Relaxed structures: I4/mmm WSi2(001) on P21/c La2SiO5(100)

5 cells of WSi2(001) on 1 of La2SiO5(100), with [2-10] along [001]; the film is strained by +4.7% and −2.1% in the plane and −0.2% along its normal. The learned potential PET-MAD placed the film on the substrate, for up to three pairs of terminations. DFT then relaxed up to 6 Å on each side of the interface, with the rest of the substrate held and the rest of the film rigid, and the same atoms of each slab alone.

The interface (24 La, 60 O, 42 Si and 15 W atoms), relaxed in r2SCAN+rVV10:
141
Lattice="7.0117 0 0 0 7.5015 0 0 0 50.4" pbc="T T F"
O 6.694 1.685 6.95
O 3.188 2.057 6.94
O 5.381 4.184 6.899
La 3.077 4.416 6.918
La 6.583 6.833 6.917
O 1.875 7.061 6.897
Si 2.995 0.573 7.529
Si 6.502 3.172 7.534
O 0.812 4.177 7.566
O 4.316 7.069 7.566
O 2.751 0.82 9.172
O 6.256 2.931 9.177
O 3.131 4.634 9.169
O 6.638 6.611 9.169
La 0.793 4.695 10.053
La 4.298 6.557 10.051
La 0.518 1.007 10.296
La 4.025 2.742 10.299
O 5.261 0.927 11.18
O 1.755 2.817 11.182
O 5.526 4.762 11.25
O 2.02 6.491 11.25
O 0.614 0.531 12.762
O 4.12 3.22 12.762
Si 5.333 4.335 12.813
Si 1.827 6.917 12.813
O 3.093 0.281 13.391
O 6.598 3.47 13.391
La 5.428 1.155 13.609
La 1.922 2.596 13.609
O 1.589 5.646 13.768
O 5.095 5.607 13.768
O 0.286 1.856 15.399
O 3.792 1.895 15.399
La 6.964 4.905 15.558
La 3.458 6.347 15.558
O 2.288 4.032 15.776
O 5.793 7.221 15.776
Si 0.047 0.585 16.354
Si 3.553 3.166 16.354
O 4.766 4.281 16.405
O 1.26 6.971 16.405
O 6.862 0.994 17.931
O 3.356 2.757 17.931
O 0.116 4.699 17.986
O 3.622 6.553 17.986
La 4.862 4.686 18.879
La 1.357 6.566 18.879
La 4.567 0.935 19.082
La 1.062 2.816 19.082
O 2.303 0.948 19.975
O 5.808 2.802 19.975
O 2.568 4.744 20.03
O 6.074 6.508 20.03
O 4.664 0.531 21.556
O 1.158 3.22 21.556
Si 2.371 4.335 21.607
Si 5.877 6.917 21.607
O 0.131 0.281 22.185
O 3.637 3.47 22.185
La 2.466 1.155 22.402
La 5.972 2.596 22.402
O 2.132 5.607 22.562
O 5.638 5.646 22.562
O 0.83 1.895 24.193
O 4.335 1.856 24.193
La 4.002 4.905 24.352
La 0.496 6.347 24.352
O 6.337 4.032 24.57
O 2.831 7.221 24.57
Si 4.097 0.585 25.148
Si 0.591 3.166 25.148
O 1.804 4.281 25.199
O 5.31 6.971 25.199
O 3.913 0.985 26.735
O 0.38 2.769 26.724
O 4.213 4.683 26.779
O 0.627 6.54 26.773
La 1.894 4.682 27.643
La 5.402 6.559 27.689
La 1.61 0.903 27.869
La 5.116 2.822 27.929
O 6.379 0.971 28.692
O 2.768 2.82 28.754
O 3.123 6.346 28.879
O 6.791 4.797 29.037
O 1.607 0.359 30.295
O 5.176 3.355 30.347
Si 2.972 6.946 30.402
O 4.133 0.558 30.571
Si 6.337 4.477 30.572
La 6.373 0.976 31.122
La 2.933 2.683 31.14
O 5.971 5.89 31.309
O 0.463 3.717 31.533
O 2.988 5.666 31.454
Si 5.987 6.302 33.078
Si 3.095 5.532 33.186
Si 0.496 3.941 33.324
Si 1.816 0.883 33.363
Si 4.797 2.31 33.385
W 4.006 0.099 34.468
W 2.607 3.258 34.55
W 5.289 4.559 34.606
W 1.096 6.162 34.582
W 6.849 1.711 34.674
Si 1.919 0.884 35.825
Si 3.242 5.448 35.839
Si 6.061 6.942 35.81
Si 4.664 2.335 35.851
Si 0.448 3.889 35.869
Si 3.976 0.134 37.156
Si 6.791 1.653 37.166
Si 2.57 3.172 37.16
Si 5.382 4.658 37.171
Si 1.149 6.148 37.157
W 1.871 0.903 38.453
W 4.676 2.404 38.453
W 0.468 3.904 38.453
W 3.273 5.404 38.453
W 6.078 6.905 38.453
Si 3.974 0.151 39.735
Si 6.779 1.652 39.735
Si 2.572 3.152 39.735
Si 5.377 4.652 39.735
Si 1.17 6.152 39.735
Si 1.874 0.901 41.032
Si 4.679 2.401 41.032
Si 0.472 3.902 41.032
Si 3.276 5.402 41.032
Si 6.081 6.902 41.032
W 3.977 0.153 42.284
W 6.782 1.653 42.284
W 2.575 3.153 42.284
W 5.38 4.654 42.284
W 1.173 6.154 42.284
Si 1.876 0.903 43.538
Si 4.681 2.404 43.538
Si 0.474 3.904 43.538
Si 3.279 5.404 43.538
Si 6.083 6.904 43.538

The strained slab of I4/mmm WSi2(001) alone (30 Si and 15 W atoms), relaxed in r2SCAN+rVV10:
45
Lattice="7.0117 0 0 0 7.5015 0 0 0 24" pbc="T T F"
Si 1.831 0.669 6.91
Si 4.636 2.17 6.91
Si 0.429 3.67 6.91
Si 3.234 5.17 6.91
Si 6.038 6.671 6.91
W 6.739 1.419 8.133
W 2.532 2.92 8.134
W 5.337 4.42 8.133
W 1.13 5.92 8.134
W 3.935 7.421 8.134
Si 1.831 0.669 9.407
Si 4.636 2.17 9.407
Si 0.429 3.67 9.407
Si 3.233 5.17 9.407
Si 6.038 6.67 9.407
Si 6.74 1.419 10.707
Si 2.533 2.92 10.707
Si 5.337 4.42 10.707
Si 1.13 5.92 10.707
Si 3.935 7.421 10.707
W 1.832 0.67 12
W 4.636 2.17 12
W 0.429 3.67 12
W 3.234 5.17 12
W 6.039 6.671 12
Si 6.74 1.418 13.282
Si 2.533 2.918 13.282
Si 5.338 4.418 13.282
Si 1.131 5.919 13.282
Si 3.935 7.419 13.282
Si 1.835 0.667 14.579
Si 4.639 2.168 14.579
Si 0.432 3.668 14.579
Si 3.237 5.168 14.579
Si 6.042 6.668 14.579
W 6.743 1.419 15.831
W 2.536 2.919 15.831
W 5.34 4.42 15.831
W 1.133 5.92 15.831
W 3.938 7.42 15.831
Si 1.837 0.669 17.085
Si 4.642 2.17 17.085
Si 0.435 3.67 17.085
Si 3.239 5.17 17.085
Si 6.044 6.67 17.085
